Relaxed structures from a DFT study of interstitial O at the asymmetric 86° grain boundary (8 -9 1 5)/(4 -3 -1 -15) in hcp Ru

They can include metastable forms and reference structures, such as a clean host or a free molecule. Learned potentials proposed many of the starting structures, and made any amorphous part.

The boundary with its guests taken out again (Ru232), relaxed in r2SCAN:
232
Lattice="9.7382 0 0.0076 0.3638 10.6345 -0.0081 -2.4178 3.9023 30.8911" pbc="T T T"
Ru 4.485 9.546 0.02
Ru 7.106 9.277 0.233
Ru 5.614 7.102 0.284
Ru 6.733 4.657 0.549
Ru 8.233 6.833 0.502
Ru 7.856 2.217 0.807
Ru 9.358 4.391 0.766
Ru 0.748 1.951 1.025
Ru 9.349 10.404 1.062
Ru 0.743 7.96 1.314
Ru 2.239 10.138 1.289
Ru 3.367 7.7 1.538
Ru 1.873 5.519 1.585
Ru 4.5 5.253 1.813
Ru 2.998 3.077 1.851
Ru 4.125 0.63 2.113
Ru 5.614 2.811 2.059
Ru 6.735 0.366 2.314
Ru 5.62 8.827 2.37
Ru 6.751 6.375 2.637
Ru 8.234 8.548 2.581
Ru 9.364 6.108 2.831
Ru 7.879 3.925 2.911
Ru 8.989 1.49 3.143
Ru 0.764 3.676 3.109
Ru 1.89 1.224 3.345
Ru 0.756 9.682 3.424
Ru 3.38 9.408 3.614
Ru 1.863 7.249 3.669
Ru 4.502 6.978 3.855
Ru 2.987 4.807 3.951
Ru 4.097 2.334 4.213
Ru 5.613 4.52 4.161
Ru 6.708 2.066 4.413
Ru 5.564 10.52 4.497
Ru 8.201 10.286 4.641
Ru 6.735 8.1 4.75
Ru 9.372 7.821 4.925
Ru 7.884 5.645 4.986
Ru 9.018 3.253 5.237
Ru 0.776 5.41 5.228
Ru 0.38 0.777 5.387
Ru 1.878 2.946 5.515
Ru 1.909 8.989 5.752
Ru 3.336 11.152 5.803
Ru 3.033 6.553 5.942
Ru 4.522 8.699 6.075
Ru 5.61 6.268 6.185
Ru 4.143 4.022 6.293
Ru 6.797 3.745 6.483
Ru 7.881 1.365 6.609
Ru 5.241 1.597 6.64
Ru 9.321 9.537 6.84
Ru 6.712 9.859 6.866
Ru 7.88 7.353 7.082
Ru 0.864 7.177 7.267
Ru 9.034 4.986 7.369
Ru 1.92 4.673 7.492
Ru 2.923 2.141 7.82
Ru 0.374 1.286 7.862
Ru 4.059 5.792 8.174
Ru 4.039 10.203 8.171
Ru 6.633 5.417 8.392
Ru 1.417 9.596 8.523
Ru 5.223 3.382 8.598
Ru 5.693 8.087 8.561
Ru 7.116 11.666 8.813
Ru 8.078 3.126 8.873
Ru 8.176 9.095 8.992
Ru 0.874 3.274 9.165
Ru 3.131 7.905 9.294
Ru 0.438 7.375 9.676
Ru 4.539 1.421 9.911
Ru 7.695 6.817 9.998
Ru 2.377 11.547 9.985
Ru -0.269 10.98 10.269
Ru 2.355 5.479 10.355
Ru 5.045 6.095 10.36
Ru -0.296 5.003 10.578
Ru 4.242 9.68 10.84
Ru 6.814 10.301 10.763
Ru 6.826 4.261 10.861
Ru 1.617 9.18 11.072
Ru 4.229 3.734 11.172
Ru 1.674 3.167 11.465
Ru 8.766 8.642 11.474
Ru 8.709 2.585 11.604
Ru 6.109 7.987 11.67
Ru 6.123 1.969 11.944
Ru 3.453 7.377 11.891
Ru 0.872 6.765 12.159
Ru 3.829 11.963 12.203
Ru 1.214 11.412 12.431
Ru 7.969 6.163 12.456
Ru 8.349 10.837 12.73
Ru 5.352 5.545 12.776
Ru 2.742 4.983 12.921
Ru 5.684 10.182 13.034
Ru 0.109 4.382 13.153
Ru 3.097 9.622 13.236
Ru 7.238 3.784 13.44
Ru 0.498 9.022 13.547
Ru 4.606 3.187 13.715
Ru 7.598 8.41 13.787
Ru 1.982 2.593 14.016
Ru 4.972 7.812 14.04
Ru -0.627 2.021 14.259
Ru 2.354 7.212 14.281
Ru -0.257 6.619 14.518
Ru 6.847 12.047 14.501
Ru 6.856 6.031 14.821
Ru 4.218 11.458 14.798
Ru 1.595 10.867 15.021
Ru 4.223 5.43 15.104
Ru 1.608 4.848 15.312
Ru 8.724 10.266 15.303
Ru -1.015 4.247 15.593
Ru 6.1 9.665 15.584
Ru 3.486 9.083 15.792
Ru 6.113 3.645 15.875
Ru 3.49 3.055 16.098
Ru 0.852 8.482 16.076
Ru 0.862 2.466 16.395
Ru 7.966 7.894 16.378
Ru 5.354 7.3 16.615
Ru 8.336 12.491 16.637
Ru 2.736 6.701 16.856
Ru 5.726 11.92 16.88
Ru 0.111 6.102 17.109
Ru 3.103 11.325 17.181
Ru 7.211 5.49 17.349
Ru 0.47 10.728 17.456
Ru 4.612 4.89 17.66
Ru 7.6 10.13 17.743
Ru 2.025 4.33 17.862
Ru 4.967 9.529 17.975
Ru 2.357 8.967 18.12
Ru -0.641 3.676 18.166
Ru -0.26 8.35 18.44
Ru 6.495 3.101 18.465
Ru 3.879 2.549 18.693
Ru 6.836 7.748 18.738
Ru 4.255 7.135 19.005
Ru 1.585 12.543 18.952
Ru 1.599 6.525 19.226
Ru -1.001 11.927 19.292
Ru -1.057 5.87 19.423
Ru 6.035 11.345 19.431
Ru 3.479 10.778 19.724
Ru 6.092 5.333 19.824
Ru 0.882 10.251 20.035
Ru 0.894 4.212 20.133
Ru 3.467 4.832 20.056
Ru 8.004 9.509 20.318
Ru 2.663 8.418 20.536
Ru 5.353 9.033 20.541
Ru 7.977 3.532 20.627
Ru 5.331 2.965 20.911
Ru 0.013 7.696 20.898
Ru 3.169 13.092 20.985
Ru 7.271 7.137 21.22
Ru 4.577 6.607 21.602
Ru 6.835 11.239 21.731
Ru -0.468 5.418 21.904
Ru -0.37 11.387 22.023
Ru 0.592 2.846 22.083
Ru 2.016 6.426 22.335
Ru 2.485 11.131 22.298
Ru 6.291 4.917 22.373
Ru 1.075 9.096 22.504
Ru 3.67 4.309 22.725
Ru 3.649 8.72 22.722
Ru 7.334 13.226 23.035
Ru 4.786 12.371 23.076
Ru 5.788 9.839 23.404
Ru -1.325 9.526 23.527
Ru 6.845 7.335 23.629
Ru -0.172 7.159 23.814
Ru 0.996 4.653 24.03
Ru -1.613 4.975 24.056
Ru 2.468 12.916 24.256
Ru -0.173 13.147 24.287
Ru 0.911 10.768 24.413
Ru 3.566 10.49 24.603
Ru 2.098 8.244 24.711
Ru 3.187 5.814 24.821
Ru 4.676 7.959 24.954
Ru 4.373 3.36 25.093
Ru 5.799 5.523 25.144
Ru 5.831 11.566 25.381
Ru 7.328 13.735 25.509
Ru 6.933 9.103 25.668
Ru -1.309 11.259 25.659
Ru -0.176 8.867 25.91
Ru -1.663 6.691 25.971
Ru 0.973 6.413 26.146
Ru -0.493 4.226 26.255
Ru 2.144 3.992 26.399
Ru 1 12.446 26.483
Ru 2.096 9.993 26.735
Ru 3.612 12.178 26.683
Ru 4.722 9.705 26.945
Ru 3.207 7.534 27.041
Ru 5.846 7.264 27.227
Ru 4.328 5.104 27.282
Ru 6.953 4.83 27.472
Ru 5.818 13.288 27.552
Ru 6.944 10.837 27.787
Ru -1.281 13.022 27.753
Ru -0.171 10.587 27.986
Ru -1.655 8.405 28.065
Ru -0.525 5.964 28.315
Ru 0.957 8.138 28.259
Ru 2.088 5.686 28.526
Ru 0.973 14.147 28.582
Ru 2.095 11.701 28.837
Ru 3.583 13.883 28.783
Ru 4.71 11.435 29.045
Ru 3.208 9.259 29.084
Ru 5.835 8.993 29.311
Ru 4.342 6.813 29.358
Ru 5.47 4.374 29.607
Ru 6.966 6.553 29.582
Ru -1.64 4.108 29.834
Ru 6.961 12.561 29.871
Ru -1.649 10.121 30.13
Ru -0.148 12.295 30.089
Ru 0.975 9.855 30.348
Ru -0.525 7.679 30.394
Ru 2.095 7.41 30.612
Ru 0.602 5.235 30.663
Ru 3.224 4.967 30.876
